Relaxed structures from a DFT study of these cases:
- a parallel bilayer of WSe2 in AbA BcB stacking; at +1% biaxial strain, sites lettered from the bottom, anions in capitals
- a parallel bilayer of WSe2 midway between AbA BcB and AbA CaC stacking; at +1% biaxial strain, sites lettered from the bottom, anions in capitals
- a parallel bilayer of WSe2 in AbA AbA stacking; at +1% biaxial strain, sites lettered from the bottom, anions in capitals
- a parallel bilayer of WSe2 sliding from AbA BcB to AbA CaC stacking; at +1% biaxial strain, sites lettered from the bottom, anions in capitals
- a parallel bilayer of WSe2 with its upper layer shifted 1/6 of the cell's long diagonal from AbA AbA stacking; at +1% biaxial strain, sites lettered from the bottom, anions in capitals
- a parallel bilayer of WSe2 with its upper layer shifted 5/12 of the cell's long diagonal from AbA AbA stacking; at +1% biaxial strain, sites lettered from the bottom, anions in capitals

They can include metastable forms, forms that only their symmetry keeps from distorting, and reference structures, such as a clean host or a free molecule. Many lattices were held, and may come from another functional.

A free-standing sheet (2 Se and 1 W atoms), relaxed in r2SCAN+rVV10:
3
Lattice="2.8892 -1.6681 0 2.8892 1.6681 0 0 0 18" pbc="T T F"
Se 0 0 7.345
W 1.926 0 9
Se 0 0 10.655

A free-standing sheet (4 Se and 2 W atoms), relaxed in r2SCAN+rVV10:
6
Lattice="2.8892 -1.6681 0 2.8892 1.6681 0 0 0 24" pbc="T T F"
Se 0 0 6.746
W 1.926 0 8.402
Se 0 0 10.058
Se 0 0 13.942
W 1.926 0 15.598
Se 0 0 17.254

A free-standing sheet (4 Se and 2 W atoms), relaxed in r2SCAN+rVV10 with the layers' lateral shift held:
6
Lattice="2.8892 -1.6681 0 2.8892 1.6681 0 0 0 24" pbc="T T F"
Se 0.003 0 6.879
W 1.926 0 8.534
Se 5.776 0 10.19
Se 0.966 0 13.81
W 2.889 0 15.466
Se 0.961 0 17.121

A free-standing sheet (4 Se and 2 W atoms), relaxed in r2SCAN+rVV10:
6
Lattice="2.8892 -1.6681 0 2.8892 1.6681 0 0 0 24" pbc="T T F"
Se 0 0 7.054
W 1.926 0 8.709
Se 0 0 10.366
Se 1.926 0 13.635
W 3.852 0 15.29
Se 1.926 0 16.946

A free-standing sheet (4 Se and 2 W atoms), relaxed in r2SCAN+rVV10 with the layers' lateral shift held:
6
Lattice="2.8892 -1.6681 0 2.8892 1.6681 0 0 0 24" pbc="T T F"
Se 5.777 0 7.028
W 1.926 0 8.683
Se 0.001 0 10.339
Se 2.406 0 13.661
W 4.334 0 15.317
Se 2.409 0 16.972

A free-standing sheet (4 Se and 2 W atoms), relaxed in r2SCAN+rVV10 with the layers' lateral shift held:
6
Lattice="2.8892 -1.6681 0 2.8892 1.6681 0 0 0 24" pbc="T T F"
Se 0 0 6.999
W 1.926 0 8.654
Se 0 0 10.31
Se 2.889 0 13.69
W 4.816 0 15.346
Se 2.889 0 17.001

A free-standing sheet (2 Se and 1 W atoms), relaxed in r2SCAN+rVV10:
3
Lattice="2.869 -1.6681 0 2.869 1.6681 0 0 0 18" pbc="T T F"
Se 5.737 0 7.341
W 1.914 0 9
Se 5.737 0 10.659

A free-standing sheet (2 Se and 1 W atoms), relaxed in r2SCAN+rVV10:
3
Lattice="2.9095 -1.6681 0 2.9095 1.6681 0 0 0 18" pbc="T T F"
Se 0.001 0 7.349
W 1.938 0 9
Se 0.001 0 10.651

A free-standing sheet (2 Se and 1 W atoms), relaxed in rev-vdW-DF2:
3
Lattice="2.8855 -1.666 0 2.8855 1.666 0 0 0 18" pbc="T T F"
Se 0 0 7.326
W 1.924 0 9
Se 0 0 10.674

A free-standing sheet (4 Se and 2 W atoms), relaxed in rev-vdW-DF2:
6
Lattice="2.8855 -1.666 0 2.8855 1.666 0 0 0 24" pbc="T T F"
Se 0 0 6.752
W 1.924 0 8.427
Se 0 0 10.102
Se 0 0 13.898
W 1.924 0 15.573
Se 0 0 17.248

A free-standing sheet (4 Se and 2 W atoms), relaxed in rev-vdW-DF2 with the layers' lateral shift held:
6
Lattice="2.8855 -1.666 0 2.8855 1.666 0 0 0 24" pbc="T T F"
Se 0.003 0 6.878
W 1.924 0 8.552
Se 5.768 0 10.227
Se 0.965 0 13.773
W 2.885 0 15.448
Se 0.959 0 17.122

A free-standing sheet (4 Se and 2 W atoms), relaxed in rev-vdW-DF2:
6
Lattice="2.8855 -1.666 0 2.8855 1.666 0 0 0 24" pbc="T T F"
Se 0 0 7.066
W 1.924 0 8.74
Se 0 0 10.416
Se 1.924 0 13.584
W 3.847 0 15.259
Se 1.924 0 16.934

A free-standing sheet (4 Se and 2 W atoms), relaxed in rev-vdW-DF2 with the layers' lateral shift held:
6
Lattice="2.8855 -1.666 0 2.8855 1.666 0 0 0 24" pbc="T T F"
Se 5.769 0 7.032
W 1.924 0 8.706
Se 0.002 0 10.383
Se 2.403 0 13.618
W 4.329 0 15.293
Se 2.406 0 16.968

A free-standing sheet (4 Se and 2 W atoms), relaxed in rev-vdW-DF2 with the layers' lateral shift held:
6
Lattice="2.8855 -1.666 0 2.8855 1.666 0 0 0 24" pbc="T T F"
Se 0 0 7.006
W 1.924 0 8.681
Se 0 0 10.356
Se 2.886 0 13.644
W 4.809 0 15.319
Se 2.885 0 16.994

A free-standing sheet (2 Se and 1 W atoms), relaxed in rev-vdW-DF2:
3
Lattice="2.8653 -1.666 0 2.8653 1.666 0 0 0 18" pbc="T T F"
Se 5.73 0 7.322
W 1.912 0 9
Se 5.73 0 10.678

A free-standing sheet (2 Se and 1 W atoms), relaxed in rev-vdW-DF2:
3
Lattice="2.9057 -1.666 0 2.9057 1.666 0 0 0 18" pbc="T T F"
Se 0.001 0 7.33
W 1.935 0 9
Se 0.001 0 10.67

A free-standing sheet (2 Se and 1 W atoms), relaxed in optB86b-vdW:
3
Lattice="2.8835 -1.6648 0 2.8835 1.6648 0 0 0 18" pbc="T T F"
Se 0 0 7.325
W 1.922 0 9
Se 0 0 10.675

A free-standing sheet (4 Se and 2 W atoms), relaxed in optB86b-vdW:
6
Lattice="2.8835 -1.6648 0 2.8835 1.6648 0 0 0 24" pbc="T T F"
Se 0 0 6.748
W 1.922 0 8.423
Se 0 0 10.099
Se 0 0 13.901
W 1.922 0 15.577
Se 0 0 17.252

A free-standing sheet (4 Se and 2 W atoms), relaxed in optB86b-vdW with the layers' lateral shift held:
6
Lattice="2.8835 -1.6648 0 2.8835 1.6648 0 0 0 24" pbc="T T F"
Se 0.003 0 6.871
W 1.923 0 8.546
Se 5.764 0 10.223
Se 0.964 0 13.777
W 2.883 0 15.454
Se 0.958 0 17.129

A free-standing sheet (4 Se and 2 W atoms), relaxed in optB86b-vdW:
6
Lattice="2.8835 -1.6648 0 2.8835 1.6648 0 0 0 24" pbc="T T F"
Se 0 0 7.059
W 1.922 0 8.733
Se 0 0 10.41
Se 1.922 0 13.591
W 3.845 0 15.266
Se 1.922 0 16.941

A free-standing sheet (4 Se and 2 W atoms), relaxed in optB86b-vdW with the layers' lateral shift held:
6
Lattice="2.8835 -1.6648 0 2.8835 1.6648 0 0 0 24" pbc="T T F"
Se 5.766 0 7.025
W 1.922 0 8.7
Se 0.002 0 10.377
Se 2.402 0 13.624
W 4.325 0 15.3
Se 2.404 0 16.975

A free-standing sheet (4 Se and 2 W atoms), relaxed in optB86b-vdW with the layers' lateral shift held:
6
Lattice="2.8835 -1.6648 0 2.8835 1.6648 0 0 0 24" pbc="T T F"
Se 0 0 6.999
W 1.922 0 8.673
Se 0 0 10.35
Se 2.884 0 13.65
W 4.806 0 15.327
Se 2.883 0 17.001

A free-standing sheet (2 Se and 1 W atoms), relaxed in optB86b-vdW:
3
Lattice="2.8634 -1.6648 0 2.8634 1.6648 0 0 0 18" pbc="T T F"
Se 5.726 0 7.321
W 1.911 0 9
Se 5.726 0 10.679

A free-standing sheet (2 Se and 1 W atoms), relaxed in optB86b-vdW:
3
Lattice="2.9037 -1.6648 0 2.9037 1.6648 0 0 0 18" pbc="T T F"
Se 0.001 0 7.33
W 1.934 0 9
Se 0.001 0 10.67

A free-standing sheet (4 Se and 2 W atoms), relaxed in LDA:
6
Lattice="2.8449 -1.6425 0 2.8449 1.6425 0 0 0 24" pbc="T T F"
Se 0 0 6.778
W 1.897 0 8.436
Se 0 0 10.095
Se 0 0 13.905
W 1.897 0 15.564
Se 0 0 17.222

A free-standing sheet (4 Se and 2 W atoms), relaxed in LDA with the layers' lateral shift held:
6
Lattice="2.8449 -1.6425 0 2.8449 1.6425 0 0 0 24" pbc="T T F"
Se 0.002 0 6.925
W 1.897 0 8.583
Se 5.687 0 10.243
Se 0.951 0 13.757
W 2.845 0 15.417
Se 0.946 0 17.075

A free-standing sheet (4 Se and 2 W atoms), relaxed in LDA:
6
Lattice="2.8449 -1.6425 0 2.8449 1.6425 0 0 0 24" pbc="T T F"
Se 0 0 7.154
W 1.897 0 8.812
Se 0 0 10.473
Se 1.897 0 13.528
W 3.793 0 15.187
Se 1.897 0 16.846

A free-standing sheet (4 Se and 2 W atoms), relaxed in LDA with the layers' lateral shift held:
6
Lattice="2.8449 -1.6425 0 2.8449 1.6425 0 0 0 24" pbc="T T F"
Se 5.688 0 7.112
W 1.897 0 8.77
Se 0.002 0 10.431
Se 2.37 0 13.57
W 4.267 0 15.23
Se 2.372 0 16.888

A free-standing sheet (4 Se and 2 W atoms), relaxed in LDA with the layers' lateral shift held:
6
Lattice="2.8449 -1.6425 0 2.8449 1.6425 0 0 0 24" pbc="T T F"
Se -0.001 0 7.082
W 1.897 0 8.74
Se 0 0 10.4
Se 2.845 0 13.6
W 4.741 0 15.26
Se 2.844 0 16.918

A free-standing sheet (2 Se and 1 W atoms), relaxed in LDA:
3
Lattice="2.825 -1.6425 0 2.825 1.6425 0 0 0 18" pbc="T T F"
Se 5.649 0 7.338
W 1.885 0 9
Se 5.649 0 10.662

A free-standing sheet (2 Se and 1 W atoms), relaxed in LDA:
3
Lattice="2.8648 -1.6425 0 2.8648 1.6425 0 0 0 18" pbc="T T F"
Se 0.001 0 7.346
W 1.908 0 9
Se 0.001 0 10.654

A free-standing sheet (4 Se and 2 W atoms), relaxed in r2SCAN+rVV10 with the layers' lateral shift held:
6
Lattice="2.8892 -1.6681 0 2.8892 1.6681 0 0 0 24" pbc="T T F"
Se 2.889 1.665 6.953
W 1.926 0 8.608
Se 2.889 -1.664 10.265
Se 2.889 0.413 13.735
W 4.815 0.417 15.392
Se 2.889 0.421 17.047
